Relaxed point defects in Zr3WN6 (Iba2)

Each is one defect in a periodic cell, named by the atoms that it adds and removes. Nearby atoms may have rearranged, and its site needn't be the most stable one. Unless it was free, the lattice is the bulk crystal's, which may come from another functional.

One interstitial N atom (N49W8Zr24, charge -3), loosely relaxed in r2SCAN:
81
Lattice="-10.0288 0 0 0 10.0336 0 0 0 -10.0784" pbc="T T T"
Zr 0 10.032 -10.077
Zr -7.52 2.125 -9.679
Zr -2.499 2.914 -9.717
Zr -7.519 7.177 -9.678
Zr -2.528 7.9 -9.611
Zr -0.039 5.003 -9.258
Zr -5.087 0.001 -9.21
N -1.609 6.326 -8.582
N -8.87 0.897 -8.469
N -3.296 1.254 -8.49
N -8.407 3.737 -8.544
N -3.905 4.063 -8.489
N -6.134 5.856 -8.48
N -6.68 8.741 -8.454
N -1.177 9.155 -8.45
N -6.159 1.465 -8.165
N -1.215 3.637 -8.067
N -8.828 6.417 -8.121
N -3.857 8.649 -8.06
W -7.385 5.089 -7.295
Zr -9.599 2.541 -7.195
Zr -4.632 2.506 -7.2
Zr -0.466 7.488 -7.228
W -2.474 0.124 -7.142
W -7.688 9.931 -7.069
W -2.546 4.908 -7.019
Zr -5.397 7.655 -7.011
N -3.816 6.233 -6.585
N -1.226 1.324 -6.353
N -6.223 3.748 -6.361
N -8.819 8.648 -6.35
N -3.83 0.804 -5.853
N -1.234 5.83 -5.86
N -6.937 6.336 -5.94
N -6.284 9.437 -5.857
N -8.422 1.282 -5.8
N -3.329 3.695 -5.797
N -8.937 4.086 -5.83
N -1.617 8.702 -5.787
Zr -5.13 5.18 -5.04
Zr -0.02 10.006 -4.997
Zr -2.675 7.153 -4.778
Zr -7.54 2.973 -4.705
N -4.992 7.5 -4.668
Zr -2.471 2.067 -4.553
Zr -7.346 7.922 -4.523
Zr -9.989 5.001 -4.261
Zr -4.881 9.841 -4.253
N -1.033 0.981 -3.496
N -6.712 1.3 -3.519
N -1.567 3.733 -3.526
N -6.094 4.094 -3.521
N -3.717 5.629 -3.454
N -8.316 6.332 -3.459
N -8.821 9.139 -3.455
N -3.121 8.723 -3.354
N -3.799 1.277 -3.01
N -8.762 3.696 -2.976
N -1.174 6.408 -2.971
N -6.218 8.787 -2.772
Zr -4.639 7.383 -2.336
W -7.405 0.199 -2.192
Zr -5.364 2.582 -2.188
W -2.366 5.172 -2.164
Zr -0.387 2.506 -2.148
Zr -9.564 7.642 -2.132
W -7.605 5.067 -2.042
W -2.625 9.942 -1.939
N -6.208 6.371 -1.268
N -8.802 1.345 -1.243
N -3.815 3.601 -1.217
N -1.241 8.669 -1.23
N -6.153 0.872 -0.859
N -3.342 6.323 -0.865
N -1.626 1.292 -0.79
N -6.645 3.74 -0.822
N -1.144 4.151 -0.837
N -8.844 5.812 -0.848
N -3.904 9.219 -0.806
N -8.497 8.682 -0.669
Zr -4.961 4.955 -0.076

One interstitial N atom (N49W8Zr24, charge +2, atomic moments summing to 0.7 μB), loosely relaxed in r2SCAN:
81
Lattice="-10.0288 0 0 0 10.0336 0 0 0 -10.0784" pbc="T T T"
Zr -7.485 2.164 -9.672
Zr -7.551 7.193 -9.689
Zr -2.484 7.977 -9.655
Zr -2.507 2.971 -9.609
Zr -10.021 5 -9.188
Zr -5.016 10.023 -9.207
N -8.439 3.722 -8.571
N -3.974 4.064 -8.584
N -6.569 8.704 -8.611
N -8.831 0.852 -8.472
N -3.247 1.3 -8.503
N -6.202 5.824 -8.505
N -1.748 6.318 -8.49
N -1.069 9.102 -8.545
N -6.207 1.374 -8.101
N -8.842 6.402 -8.087
N -1.225 3.672 -8.037
N -3.767 8.688 -8.02
Zr -4.622 2.557 -7.269
W -7.445 5.12 -7.268
Zr -0.407 7.597 -7.252
Zr -9.629 2.574 -7.176
Zr -5.429 7.605 -7.185
W -7.635 0.092 -7.138
W -2.573 0.162 -7.114
W -2.458 5.164 -7.038
N -6.304 3.68 -6.466
N -8.786 8.737 -6.417
N -1.23 1.349 -6.318
N -3.787 6.391 -6.295
N -3.847 0.799 -5.91
N -3.404 3.709 -5.883
N -1.175 5.83 -5.882
N -6.782 6.318 -5.918
N -6.161 9.16 -5.882
N -8.307 1.291 -5.84
N -8.947 4.109 -5.847
N -1.567 8.725 -5.792
Zr -5.121 4.911 -5.27
Zr 0 10.007 -5.068
Zr -7.549 2.966 -4.662
Zr -2.466 7.292 -4.683
Zr -7.529 7.955 -4.655
Zr -2.52 2.141 -4.619
Zr -10.008 4.978 -4.224
Zr -5.045 9.998 -4.249
N -6.033 4.025 -3.615
N -6.773 1.303 -3.458
N -1.594 3.713 -3.458
N -3.787 5.432 -3.495
N -8.319 6.289 -3.46
N -4.59 6.329 -3.492
N -3.514 8.681 -3.473
N -8.99 9.055 -3.538
N -1.144 0.892 -3.431
N -3.81 1.362 -3.077
N -1.285 6.386 -3.055
N -8.773 3.669 -2.976
N -6.321 8.737 -3.01
Zr -5.387 2.586 -2.251
Zr -0.353 2.497 -2.188
Zr -9.651 7.606 -2.216
W -7.437 0.173 -2.06
W -2.411 0.121 -2.028
W -7.639 5.14 -2.028
W -2.315 4.992 -1.921
Zr -4.766 7.876 -1.919
N -1.249 8.75 -1.369
N -3.705 3.713 -1.349
N -6.276 6.413 -1.261
N -8.783 1.359 -1.246
N -6.168 0.789 -0.856
N -3.334 6.373 -0.933
N -1.662 1.344 -0.805
N -6.589 3.727 -0.838
N -1.07 4.183 -0.792
N -8.882 5.799 -0.842
N -8.469 8.716 -0.797
N -3.796 9.35 -0.762
Zr -4.99 5.007 -0.125
Zr -9.983 9.993 -0.031

One interstitial N atom (N49W8Zr24, charge +4, atomic moments summing to 0.8 μB), loosely relaxed in r2SCAN:
81
Lattice="-10.0288 0 0 0 10.0336 0 0 0 -10.0784" pbc="T T T"
Zr -5.007 5.012 -10.074
Zr -7.521 2.213 -9.684
Zr -2.513 7.822 -9.69
Zr -2.499 2.892 -9.634
Zr -7.536 7.134 -9.628
Zr -5.014 0.004 -9.176
Zr -0.003 5.013 -9.225
N -9.291 0.9 -8.552
N -8.44 3.673 -8.491
N -3.889 4.109 -8.48
N -6.14 5.926 -8.483
N -1.592 6.362 -8.484
N -0.741 9.148 -8.543
N -3.35 1.271 -8.449
N -6.69 8.76 -8.441
N -6.294 1.371 -8.064
N -1.239 3.66 -8.082
N -8.793 6.38 -8.082
N -3.733 8.659 -8.068
N -10.027 0.007 -8.043
Zr -4.657 2.572 -7.23
Zr -5.362 7.462 -7.236
Zr -9.665 2.709 -7.075
Zr -0.366 7.328 -7.079
W -7.444 5.033 -7.031
W -2.578 5.004 -7.03
W -2.689 0.121 -6.916
W -7.332 9.905 -6.914
N -6.251 3.706 -6.37
N -3.771 6.327 -6.359
N -1.334 1.371 -6.348
N -8.691 8.664 -6.344
N -8.389 1.301 -5.922
N -1.647 8.737 -5.921
N -3.933 0.846 -5.791
N -3.379 3.712 -5.823
N -8.833 4.266 -5.848
N -1.188 5.767 -5.845
N -6.641 6.32 -5.826
N -6.091 9.179 -5.789
Zr -10.027 0 -5.099
Zr -5.013 5.014 -4.997
Zr -7.537 2.886 -4.586
Zr -2.499 7.141 -4.583
Zr -2.492 2.11 -4.547
Zr -7.543 7.913 -4.54
Zr -10.026 5.019 -4.187
Zr -5.019 10.028 -4.101
N -1.015 1.039 -3.541
N -1.729 3.772 -3.451
N -6.101 4.036 -3.483
N -3.924 6.001 -3.484
N -8.309 6.247 -3.457
N -9.027 8.985 -3.542
N -6.7 1.258 -3.435
N -3.323 8.774 -3.435
N -8.822 3.633 -3.051
N -3.79 1.358 -2.954
N -1.216 6.373 -3.025
N -6.232 8.67 -2.962
Zr -0.377 2.507 -2.209
Zr -5.421 2.581 -2.171
Zr -9.644 7.513 -2.21
Zr -4.601 7.455 -2.165
W -7.348 0.047 -1.976
W -2.443 4.904 -2.038
W -7.565 5.129 -2.029
W -2.671 9.991 -1.98
N -8.727 1.38 -1.311
N -3.766 3.702 -1.293
N -6.263 6.328 -1.304
N -1.289 8.643 -1.314
N -6.14 0.777 -0.801
N -1.647 1.311 -0.84
N -1.178 4.247 -0.829
N -8.845 5.777 -0.83
N -8.372 8.717 -0.846
N -3.881 9.254 -0.804
N -6.614 3.68 -0.74
N -3.426 6.353 -0.727
Zr -0.001 10.031 -0.415

One interstitial Zr atom (N48W8Zr25, charge +4), loosely relaxed in r2SCAN:
81
Lattice="-10.0288 0 0 0 10.0336 0 0 0 -10.0784" pbc="T T T"
Zr -10.02 10.026 -10.034
Zr -7.521 7.1 -9.652
Zr -7.484 2.041 -9.623
Zr -2.52 2.895 -9.632
Zr -2.484 7.945 -9.575
Zr -4.956 0.008 -9.238
Zr -0.043 5.033 -9.195
N -3.94 4.027 -8.554
N -8.901 0.971 -8.513
N -3.332 1.25 -8.533
N -8.287 3.737 -8.483
N -6.145 5.937 -8.457
N -1.647 6.288 -8.512
N -6.741 8.763 -8.528
N -1.065 9.068 -8.521
N -6.216 1.363 -8.074
N -1.178 3.642 -8.101
N -3.82 8.638 -8.056
N -8.804 6.354 -7.992
Zr -4.594 2.499 -7.292
Zr -9.632 2.465 -7.173
W -7.599 4.895 -7.199
Zr -5.418 7.458 -7.168
Zr -0.413 7.571 -7.22
W -7.47 9.974 -7.241
W -2.373 5.06 -7.075
W -2.559 0.026 -7.013
N -3.734 6.27 -6.455
N -1.267 1.33 -6.379
N -8.852 8.798 -6.44
N -6.222 3.677 -6.327
N -3.861 0.746 -5.883
N -3.244 3.642 -5.93
N -8.827 4.248 -5.865
N -1.14 5.808 -5.868
N -6.253 9.36 -5.924
N -8.485 1.361 -5.773
N -1.678 8.726 -5.843
N -6.469 6.431 -5.615
Zr -4.782 4.828 -5.239
Zr -0.037 0.082 -5.072
Zr -7.682 8.119 -4.864
Zr -7.505 2.909 -4.694
Zr -2.538 2.089 -4.598
Zr -2.533 7.136 -4.579
Zr -0.035 5.048 -4.193
Zr -5.05 10.021 -4.209
N -4.076 6.097 -3.571
N -6.708 1.24 -3.472
N -1.709 3.748 -3.451
N -8.401 6.31 -3.508
N -8.887 9.168 -3.471
N -1.139 0.932 -3.443
N -6.145 4.128 -3.44
Zr -6.242 6.283 -3.44
N -3.226 8.82 -3.414
N -6.095 8.462 -3.202
N -3.862 1.44 -3.105
N -8.843 3.644 -2.953
N -1.233 6.412 -3.029
Zr -5.402 2.454 -2.198
Zr -0.474 2.469 -2.164
Zr -9.571 7.578 -2.224
W -7.612 0.125 -2.024
W -2.445 4.937 -1.978
Zr -4.432 7.766 -1.994
W -2.359 9.967 -2.043
W -7.775 4.738 -1.819
N -8.795 1.351 -1.328
N -3.786 3.717 -1.331
N -6.273 6.335 -1.286
N -1.188 8.712 -1.328
N -6.199 0.766 -0.836
N -1.561 1.321 -0.759
N -1.178 4.247 -0.822
N -8.912 5.806 -0.784
N -3.356 6.349 -0.79
N -8.374 8.734 -0.805
N -3.737 9.343 -0.782
N -6.696 3.678 -0.732
Zr -4.961 5.062 -0.01

One interstitial Zr atom (N48W8Zr25, charge +3, atomic moments summing to 0.8 μB), loosely relaxed in r2SCAN:
81
Lattice="-10.0288 0 0 0 10.0336 0 0 0 -10.0784" pbc="T T T"
Zr -10.021 10.031 -10.037
Zr -7.515 7.109 -9.668
Zr -7.478 2.047 -9.64
Zr -2.515 2.896 -9.631
Zr -2.483 7.949 -9.578
Zr -4.957 0.008 -9.24
Zr -0.026 5.041 -9.202
N -8.903 0.972 -8.513
N -3.337 1.253 -8.534
N -8.288 3.74 -8.486
N -3.932 4.036 -8.547
N -1.645 6.29 -8.515
N -6.743 8.766 -8.524
N -1.064 9.068 -8.518
N -6.151 5.931 -8.436
N -6.216 1.366 -8.076
N -1.179 3.641 -8.102
N -3.82 8.638 -8.055
N -8.807 6.358 -7.996
Zr -4.59 2.503 -7.29
Zr -9.632 2.467 -7.179
W -7.591 4.893 -7.201
Zr -5.424 7.457 -7.162
Zr -0.408 7.564 -7.216
W -7.471 9.975 -7.242
W -2.378 5.058 -7.08
W -2.558 0.02 -7.006
N -3.732 6.278 -6.46
N -1.268 1.329 -6.379
N -8.852 8.797 -6.437
N -6.225 3.682 -6.349
N -3.862 0.748 -5.879
N -3.249 3.645 -5.925
N -8.83 4.243 -5.868
N -1.145 5.807 -5.872
N -6.249 9.364 -5.926
N -8.486 1.362 -5.774
N -1.681 8.726 -5.841
N -6.461 6.431 -5.599
Zr -4.801 4.849 -5.241
Zr -0.03 0.084 -5.07
Zr -7.672 8.118 -4.849
Zr -7.501 2.907 -4.693
Zr -2.541 2.091 -4.592
Zr -2.543 7.127 -4.577
Zr -0.028 5.05 -4.205
Zr -5.05 10.009 -4.203
N -4.094 6.1 -3.569
N -8.448 6.348 -3.563
N -6.701 1.227 -3.475
N -1.708 3.746 -3.455
N -6.09 4.075 -3.481
N -8.884 9.186 -3.466
N -1.139 0.933 -3.446
Zr -6.302 6.221 -3.373
N -3.224 8.813 -3.416
N -6.101 8.448 -3.206
N -3.848 1.417 -3.086
N -8.845 3.621 -2.985
N -1.251 6.406 -3.028
Zr -5.392 2.466 -2.203
Zr -0.471 2.482 -2.171
Zr -9.581 7.576 -2.225
W -7.612 0.122 -2.028
W -2.443 4.942 -1.974
Zr -4.437 7.748 -2
W -2.371 9.975 -2.045
W -7.797 4.715 -1.806
N -8.793 1.352 -1.332
N -3.782 3.713 -1.326
N -1.19 8.716 -1.33
N -6.233 6.391 -1.228
N -6.198 0.765 -0.835
N -1.561 1.32 -0.757
N -1.175 4.244 -0.825
N -8.931 5.847 -0.789
N -3.333 6.345 -0.793
N -8.378 8.74 -0.805
N -3.742 9.339 -0.783
N -6.654 3.679 -0.714
Zr -4.966 5.062 -0.006

One interstitial W atom (N48W9Zr24, charge +6), loosely relaxed in r2SCAN:
81
Lattice="-10.0288 0 0 0 10.0336 0 0 0 -10.0784" pbc="T T T"
Zr -9.983 10 -10.068
Zr -7.463 7.117 -10.023
Zr -7.54 2.069 -9.751
Zr -2.545 2.922 -9.755
Zr -2.542 7.921 -9.768
Zr -0.026 5.037 -9.366
Zr -4.867 0.047 -9.31
N -3.332 1.299 -8.558
N -8.35 3.743 -8.56
N -6.247 5.931 -8.451
N -1.74 6.235 -8.541
N -1.204 9.182 -8.481
N -8.795 0.848 -8.418
N -3.822 4.182 -8.44
N -6.882 8.655 -8.4
N -3.835 8.626 -8.254
N -8.998 6.569 -8.228
N -6.159 1.396 -8.009
N -1.169 3.663 -7.992
Zr -9.581 2.511 -7.178
Zr -4.469 2.514 -7.182
W -7.365 4.696 -7.21
W -2.353 4.904 -7.218
W -7.821 7.531 -7.18
Zr -5.065 7.484 -7.193
Zr -0.719 7.537 -7.18
W -2.355 0.137 -7.105
W -7.355 0.318 -7.102
N -1.17 1.36 -6.349
N -6.154 3.631 -6.329
N -3.812 6.391 -6.108
N -8.994 8.513 -6.149
N -6.885 6.397 -5.963
N -3.811 0.809 -5.919
N -8.785 4.181 -5.933
N -1.203 5.858 -5.866
N -6.264 9.124 -5.918
N -8.356 1.288 -5.787
N -3.336 3.703 -5.792
N -1.731 8.816 -5.799
Zr -4.853 4.958 -5.011
Zr -0.021 10.009 -4.963
Zr -2.549 2.084 -4.58
Zr -7.54 2.949 -4.568
Zr -2.531 7.125 -4.566
Zr -9.988 5.056 -4.263
Zr -7.468 7.925 -4.328
Zr -4.948 10.013 -4.266
N -1.685 3.741 -3.454
N -8.447 6.318 -3.511
N -3.399 8.733 -3.516
N -1.151 0.899 -3.439
N -6.746 1.289 -3.447
N -6.155 4.13 -3.445
N -3.833 5.82 -3.379
N -8.857 9.184 -3.41
N -3.861 1.393 -3.108
N -8.824 3.648 -3.054
N -1.223 6.334 -2.923
N -6.191 8.744 -2.871
W -2.419 4.994 -2.2
W -7.437 0.114 -2.136
Zr -5.35 2.5 -2.144
Zr -0.389 2.501 -2.142
W -7.43 4.901 -2.086
Zr -9.622 7.515 -2.145
Zr -4.554 7.529 -2.145
W -2.403 10.015 -2.037
N -6.198 6.295 -1.412
N -1.224 8.708 -1.347
N -8.814 1.356 -1.213
N -3.83 3.638 -1.197
N -8.84 5.834 -0.868
N -3.821 9.263 -0.886
N -6.168 0.861 -0.813
N -1.664 1.273 -0.809
N -6.725 3.72 -0.806
N -1.157 4.135 -0.824
N -8.444 8.727 -0.773
N -3.411 6.325 -0.742
Zr -4.936 5.036 -0.004

One interstitial W atom (N48W9Zr24, charge +5, atomic moments summing to 0.8 μB), loosely relaxed in r2SCAN:
81
Lattice="-10.0288 0 0 0 10.0336 0 0 0 -10.0784" pbc="T T T"
Zr -4.949 5.043 -10.069
Zr -7.465 7.132 -10.016
Zr -7.555 2.095 -9.754
Zr -2.542 7.929 -9.754
Zr -2.547 2.933 -9.74
Zr -0.012 5.051 -9.352
Zr -4.892 0.041 -9.303
N -3.342 1.308 -8.56
N -8.379 3.756 -8.559
N -1.738 6.247 -8.535
N -1.18 9.183 -8.489
N -8.806 0.857 -8.436
N -3.832 4.186 -8.443
N -6.242 6.017 -8.44
N -6.867 8.711 -8.449
N -8.976 6.6 -8.247
N -3.797 8.661 -8.223
N -6.158 1.403 -8.012
N -1.178 3.669 -7.989
Zr -9.578 2.511 -7.175
Zr -4.469 2.521 -7.175
W -7.378 4.704 -7.17
W -2.357 4.928 -7.201
W -7.728 7.525 -7.182
Zr -5.053 7.503 -7.183
Zr -0.676 7.533 -7.181
W -2.361 0.117 -7.119
W -7.376 0.308 -7.148
N -1.178 1.354 -6.357
N -6.155 3.626 -6.324
N -3.779 6.368 -6.133
N -8.968 8.466 -6.13
N -3.819 0.808 -5.919
N -8.802 4.164 -5.914
N -1.182 5.853 -5.859
N -6.86 6.333 -5.909
N -6.257 9.046 -5.932
N -8.365 1.262 -5.782
N -3.34 3.705 -5.786
N -1.726 8.806 -5.81
Zr -4.886 4.97 -5.02
Zr -0.006 9.998 -4.986
Zr -2.549 2.078 -4.594
Zr -7.556 2.921 -4.567
Zr -2.527 7.118 -4.577
Zr -9.992 5.044 -4.25
Zr -7.466 7.912 -4.335
Zr -4.957 10.006 -4.278
N -6.737 1.282 -3.452
N -8.448 6.306 -3.502
N -3.407 8.728 -3.527
N -1.149 0.891 -3.448
N -1.699 3.734 -3.45
N -6.164 4.115 -3.448
N -3.841 5.824 -3.389
N -8.858 9.179 -3.41
N -3.859 1.382 -3.106
N -8.83 3.634 -3.051
N -1.226 6.33 -2.922
N -6.192 8.743 -2.865
W -2.43 4.983 -2.191
W -7.436 0.106 -2.138
Zr -5.352 2.5 -2.143
Zr -0.399 2.5 -2.143
W -7.43 4.913 -2.082
Zr -9.629 7.517 -2.146
Zr -4.548 7.527 -2.146
W -2.413 10.024 -2.042
N -6.202 6.299 -1.421
N -1.229 8.71 -1.35
N -8.818 1.366 -1.216
N -3.833 3.647 -1.198
N -8.842 5.836 -0.871
N -3.828 9.261 -0.881
N -6.175 0.872 -0.81
N -1.679 1.279 -0.812
N -6.717 3.726 -0.8
N -1.16 4.143 -0.82
N -8.449 8.738 -0.78
N -3.42 6.332 -0.734
Zr -9.988 10.006 -0.005

N in place of one Zr atom (N49W8Zr23, charge +1), loosely relaxed in r2SCAN:
80
Lattice="-10.0288 0 0 0 10.0336 0 0 0 -10.0784" pbc="T T T"
Zr -5.076 5.011 -10.063
Zr -0.045 0.028 -9.972
Zr -7.505 2.138 -9.671
Zr -2.485 2.997 -9.662
Zr -7.52 7.011 -9.684
Zr -2.523 7.977 -9.651
Zr -4.944 0.019 -9.364
Zr -9.967 5.014 -9.296
N -8.443 3.714 -8.566
N -6.67 8.74 -8.601
N -3.284 1.27 -8.533
N -3.858 4.107 -8.501
N -6.094 5.999 -8.474
N -1.749 6.3 -8.479
N -1.103 9.072 -8.474
N -8.851 0.885 -8.366
N -8.845 6.404 -8.073
N -3.816 8.695 -8.068
N -6.199 1.31 -8.05
N -1.208 3.652 -8.004
W -7.368 9.892 -7.376
W -2.578 0.115 -7.161
Zr -9.63 2.649 -7.167
Zr -4.586 2.597 -7.197
W -2.434 5.14 -7.16
Zr -5.369 7.465 -7.185
Zr -0.353 7.537 -7.194
W -7.528 5.02 -6.973
N -6.183 3.792 -6.581
N -1.177 1.278 -6.296
N -3.81 6.309 -6.28
N -8.807 8.827 -6.287
N -3.818 0.769 -5.93
N -8.884 4.266 -5.936
N -1.168 5.762 -5.891
N -6.171 9.245 -5.929
N -6.698 6.342 -5.79
N -1.623 8.643 -5.767
N -3.497 3.641 -5.731
N -8.36 1.527 -5.48
Zr -5.067 4.933 -5.07
Zr -0.18 9.874 -5.04
N -7.545 1.64 -4.642
Zr -2.515 2.129 -4.624
Zr -2.502 7.043 -4.614
Zr -7.514 8.064 -4.642
Zr -9.963 4.937 -4.205
Zr -4.826 9.905 -4.226
N -6.729 1.555 -3.808
N -1.472 3.622 -3.595
N -8.31 6.333 -3.494
N -3.393 8.647 -3.525
N -1.206 0.786 -3.37
N -3.848 5.808 -3.391
N -8.888 9.205 -3.365
N -6.145 4.252 -3.346
N -3.867 1.337 -3.058
N -1.179 6.327 -3.034
N -6.237 8.819 -3.026
N -8.848 3.786 -2.687
W -7.507 5.024 -2.305
W -2.372 0.05 -2.055
Zr -5.405 2.634 -2.146
Zr -0.428 2.583 -2.112
Zr -9.662 7.451 -2.127
Zr -4.661 7.549 -2.113
W -2.61 5.125 -2.044
W -7.679 9.902 -1.883
N -8.837 1.294 -1.268
N -3.793 3.696 -1.344
N -1.209 8.728 -1.276
N -6.193 6.409 -1.22
N -6.203 0.844 -0.934
N -1.179 4.154 -0.818
N -8.937 5.986 -0.815
N -3.269 6.328 -0.785
N -3.869 9.133 -0.831
N -1.698 1.285 -0.747
N -6.566 3.694 -0.697
N -8.395 8.741 -0.666

N in place of one Zr atom (N49W8Zr23, charge +3, atomic moments summing to 1.3 μB), loosely relaxed in r2SCAN:
80
Lattice="-10.0288 0 0 0 10.0336 0 0 0 -10.0784" pbc="T T T"
Zr -5.057 4.981 -10.067
Zr -0.061 0.013 -9.979
Zr -7.511 2.124 -9.676
Zr -2.5 2.98 -9.67
Zr -7.52 7.009 -9.681
Zr -2.516 7.985 -9.669
Zr -4.936 0.012 -9.371
Zr -9.979 4.986 -9.298
N -8.517 3.669 -8.647
N -6.655 8.721 -8.605
N -3.296 1.28 -8.527
N -3.863 4.113 -8.459
N -1.754 6.302 -8.485
N -1.11 9.08 -8.464
N -6.121 5.962 -8.429
N -8.846 0.851 -8.35
N -8.849 6.391 -8.095
N -3.811 8.694 -8.078
N -6.199 1.292 -8.034
N -1.225 3.657 -8.004
W -7.369 9.883 -7.398
W -2.56 0.117 -7.159
Zr -9.629 2.624 -7.208
Zr -4.596 2.559 -7.19
W -2.427 5.131 -7.208
Zr -5.322 7.515 -7.166
Zr -0.351 7.55 -7.19
W -7.387 5.146 -7.036
N -6.249 3.783 -6.549
N -1.18 1.277 -6.305
N -3.804 6.308 -6.267
N -8.806 8.831 -6.28
N -8.914 4.319 -5.991
N -3.809 0.759 -5.926
N -1.147 5.748 -5.902
N -6.157 9.224 -5.934
N -6.689 6.367 -5.784
N -1.623 8.643 -5.766
N -3.532 3.609 -5.705
N -8.394 1.606 -5.431
Zr -5.016 4.936 -5.06
Zr -0.174 9.879 -5.045
N -7.535 1.693 -4.642
Zr -2.513 2.124 -4.627
Zr -2.508 7.043 -4.624
Zr -7.517 8.096 -4.644
Zr -10.01 4.942 -4.218
Zr -4.83 9.901 -4.231
N -6.676 1.613 -3.853
N -1.454 3.604 -3.595
N -8.335 6.361 -3.499
N -3.399 8.638 -3.526
N -1.2 0.777 -3.365
N -3.869 5.779 -3.385
N -8.898 9.203 -3.358
N -6.117 4.303 -3.294
N -3.844 1.306 -3.019
N -1.199 6.322 -3.034
N -6.24 8.819 -3.025
N -8.782 3.777 -2.733
W -7.639 5.139 -2.252
W -2.406 0.083 -2.081
Zr -0.412 2.546 -2.112
Zr -5.402 2.605 -2.094
Zr -9.71 7.505 -2.133
Zr -4.661 7.546 -2.107
W -2.584 5.124 -2.028
W -7.675 9.885 -1.879
N -8.837 1.281 -1.274
N -3.783 3.68 -1.317
N -1.214 8.722 -1.258
N -6.193 6.396 -1.189
N -6.202 0.826 -0.947
N -8.918 5.958 -0.858
N -1.696 1.293 -0.755
N -1.169 4.145 -0.843
N -3.26 6.318 -0.787
N -3.876 9.12 -0.838
N -8.402 8.722 -0.67
N -6.507 3.658 -0.629

N in place of one Zr atom (N49W8Zr23, charge -1), loosely relaxed in r2SCAN:
80
Lattice="-10.0288 0 0 0 10.0336 0 0 0 -10.0784" pbc="T T T"
Zr -5.054 5.02 -10.07
Zr -9.994 10.005 -10.075
Zr -2.595 2.833 -9.744
Zr -7.458 2.085 -9.62
N -0.734 4.524 -9.612
Zr -7.574 7.054 -9.607
Zr -2.53 7.959 -9.603
Zr -5.025 10.01 -9.215
N -0.845 3.564 -8.7
N -0.998 8.963 -8.588
N -8.884 0.93 -8.535
N -3.301 1.248 -8.518
N -3.799 4.084 -8.478
N -6.105 5.95 -8.498
N -6.719 8.738 -8.515
N -8.025 3.638 -8.342
N -2.03 6.387 -8.32
N -6.159 1.358 -8.073
N -3.82 8.679 -8.019
N -8.736 6.364 -7.906
Zr -9.555 2.515 -7.268
Zr -0.429 7.43 -7.264
Zr -4.612 2.604 -7.187
Zr -5.478 7.512 -7.201
W -7.684 4.999 -7.129
W -7.525 9.961 -7.067
W -2.571 0.112 -7.034
W -2.671 5.28 -6.971
N -1.242 1.402 -6.413
N -8.796 8.701 -6.386
N -6.215 3.616 -6.198
N -3.838 6.47 -6.16
N -3.839 0.785 -5.866
N -8.401 1.307 -5.864
N -8.905 4.195 -5.858
N -1.608 8.747 -5.859
N -6.204 9.281 -5.868
N -3.423 3.731 -5.772
N -1.213 5.766 -5.848
N -6.6 6.354 -5.776
Zr -10.019 10.026 -5.088
Zr -5.131 4.975 -5.022
Zr -2.541 2.158 -4.58
Zr -7.505 2.904 -4.627
Zr -2.453 7.211 -4.573
Zr -7.511 7.913 -4.613
Zr -5.037 0.001 -4.176
Zr -0.004 4.985 -4.158
N -1.134 0.9 -3.475
N -6.723 1.259 -3.465
N -8.345 6.274 -3.472
N -3.377 8.757 -3.474
N -8.942 9.086 -3.501
N -1.634 3.734 -3.414
N -6.108 4.057 -3.436
N -3.844 5.904 -3.381
N -3.848 1.422 -3.085
N -6.211 8.63 -3.053
N -8.812 3.642 -2.961
N -1.202 6.413 -3.037
Zr -5.431 2.54 -2.203
Zr -0.423 2.455 -2.181
W -2.657 5.122 -2.155
Zr -9.567 7.53 -2.187
Zr -4.641 7.576 -2.112
W -7.517 0.08 -2.008
W -7.629 5.061 -1.972
W -2.434 9.95 -2.045
N -1.225 8.694 -1.388
N -8.784 1.318 -1.331
N -3.76 3.71 -1.334
N -6.21 6.342 -1.269
N -8.831 5.854 -0.866
N -6.182 0.744 -0.84
N -1.652 1.246 -0.815
N -1.119 4.156 -0.76
N -3.29 6.329 -0.787
N -8.384 8.718 -0.787
N -3.835 9.226 -0.834
N -6.623 3.712 -0.746
